Relaxed surfaces of Zr3AlN (Cmcm)

Miller indices refer to the conventional cell with roughly a = 3.4 Å, b = 11.6 Å, c = 9.0 Å. A slab's termination, or an adsorbate's site, needn't be the most stable one. Unless it was free, the lattice is the bulk crystal's, which may come from another functional.

A (130) slab (8 Al, 8 N and 24 Zr atoms), relaxed in RPBE:
40
Lattice="7.7241 0 0 0 9.074 0 0 0 23.8931" pbc="T T F"
Al 2.133 6.806 7.585
Zr 7.586 4.907 7.91
Zr 5.052 6.806 7.922
Zr 7.586 8.704 7.91
N 5.465 0.012 8.112
N 5.465 4.525 8.112
Al 1.027 2.269 8.437
Zr 3.315 0.392 8.511
Zr 3.315 4.145 8.511
Zr 5.859 2.269 8.578
Al 0.004 6.806 10.019
Zr 5.501 4.919 10.434
Zr 2.923 6.806 10.376
Zr 5.501 8.692 10.434
N 3.263 0.015 10.707
N 3.263 4.522 10.707
Zr 1.037 0.413 10.909
Zr 1.037 4.124 10.909
Zr 3.698 2.269 11.055
Al 6.547 2.269 11.311
Al 5.462 6.806 12.582
Zr 0.587 6.806 12.838
Zr 3.249 4.95 12.984
Zr 3.249 8.661 12.984
N 1.022 4.552 13.186
N 1.022 9.059 13.186
Zr 6.509 0.382 13.459
Zr 1.362 2.269 13.517
Zr 6.509 4.155 13.459
Al 4.281 2.269 13.875
Zr 6.151 6.806 15.315
Zr 0.971 4.929 15.382
Zr 0.971 8.682 15.382
Al 3.258 6.806 15.456
N 6.544 4.549 15.782
N 6.544 9.062 15.782
Zr 4.423 0.37 15.983
Zr 6.957 2.269 15.971
Zr 4.423 4.167 15.983
Al 2.152 2.269 16.308

A (130) slab with O added as an adsorbate (8 Al, 8 N, 1 O and 24 Zr atoms), relaxed in RPBE with the first 20 atoms held:
41
Lattice="7.7241 0 0 0 9.074 0 0 0 23.8931" pbc="T T F"
Al 2.133 6.806 6.335
Zr 7.586 4.907 6.66
Zr 5.052 6.806 6.672
Zr 7.586 8.704 6.66
N 5.465 0.012 6.862
N 5.465 4.525 6.862
Al 1.027 2.269 7.187
Zr 3.315 0.392 7.261
Zr 5.859 2.269 7.328
Zr 3.315 4.145 7.261
Al 0.004 6.806 8.769
Zr 2.923 6.806 9.126
Zr 5.501 4.919 9.184
Zr 5.501 8.692 9.184
N 3.263 0.015 9.457
N 3.263 4.522 9.457
Zr 1.037 0.413 9.659
Zr 1.037 4.124 9.659
Zr 3.698 2.269 9.805
Al 6.547 2.269 10.061
Al 5.465 6.806 11.347
Zr 0.602 6.805 11.586
Zr 3.25 4.957 11.722
Zr 3.25 8.654 11.722
N 1.023 4.555 11.935
N 1.023 9.056 11.935
Zr 6.515 0.378 12.222
Zr 1.341 2.269 12.178
Zr 6.515 4.16 12.222
Al 4.265 2.269 12.632
Zr 1.012 4.919 14.129
Zr 6.155 6.805 14.066
Zr 1.012 8.692 14.129
Al 3.303 6.805 14.273
N 6.594 4.565 14.5
N 6.593 9.046 14.5
Zr 7.014 2.268 14.765
Zr 4.527 0.515 14.911
Al 2.107 2.269 14.914
Zr 4.527 4.022 14.911
O 5.226 2.268 15.897

A (130) slab with O added as an adsorbate (8 Al, 8 N, 1 O and 24 Zr atoms), relaxed in RPBE with the first 20 atoms held:
41
Lattice="7.7241 0 0 0 9.074 0 0 0 23.8931" pbc="T T F"
Al 2.133 6.806 6.335
Zr 7.586 4.907 6.66
Zr 5.052 6.806 6.672
Zr 7.586 8.704 6.66
N 5.465 0.012 6.862
N 5.465 4.525 6.862
Al 1.027 2.269 7.187
Zr 3.315 0.392 7.261
Zr 5.859 2.269 7.328
Zr 3.315 4.145 7.261
Al 0.004 6.806 8.769
Zr 2.923 6.806 9.126
Zr 5.501 4.919 9.184
Zr 5.501 8.692 9.184
N 3.263 0.015 9.457
N 3.263 4.522 9.457
Zr 1.037 0.413 9.659
Zr 1.037 4.124 9.659
Zr 3.698 2.269 9.805
Al 6.547 2.269 10.061
Al 5.445 6.806 11.402
Zr 0.593 6.806 11.568
Zr 3.237 4.929 11.723
Zr 3.237 8.683 11.723
N 1.031 4.548 11.971
N 1.03 9.063 11.971
Zr 6.533 0.385 12.218
Zr 6.533 4.152 12.218
Zr 1.375 2.268 12.283
Al 4.289 2.269 12.597
Al 3.456 6.805 14
Zr 1.002 5.02 14.209
Zr 6.277 6.806 14.197
Zr 1.001 8.591 14.209
N 6.527 0.08 14.496
N 6.527 4.456 14.496
Zr 4.422 0.392 14.718
Zr 6.997 2.268 14.745
Zr 4.422 4.145 14.718
Al 2.174 2.268 15.064
O 0.417 6.805 15.197
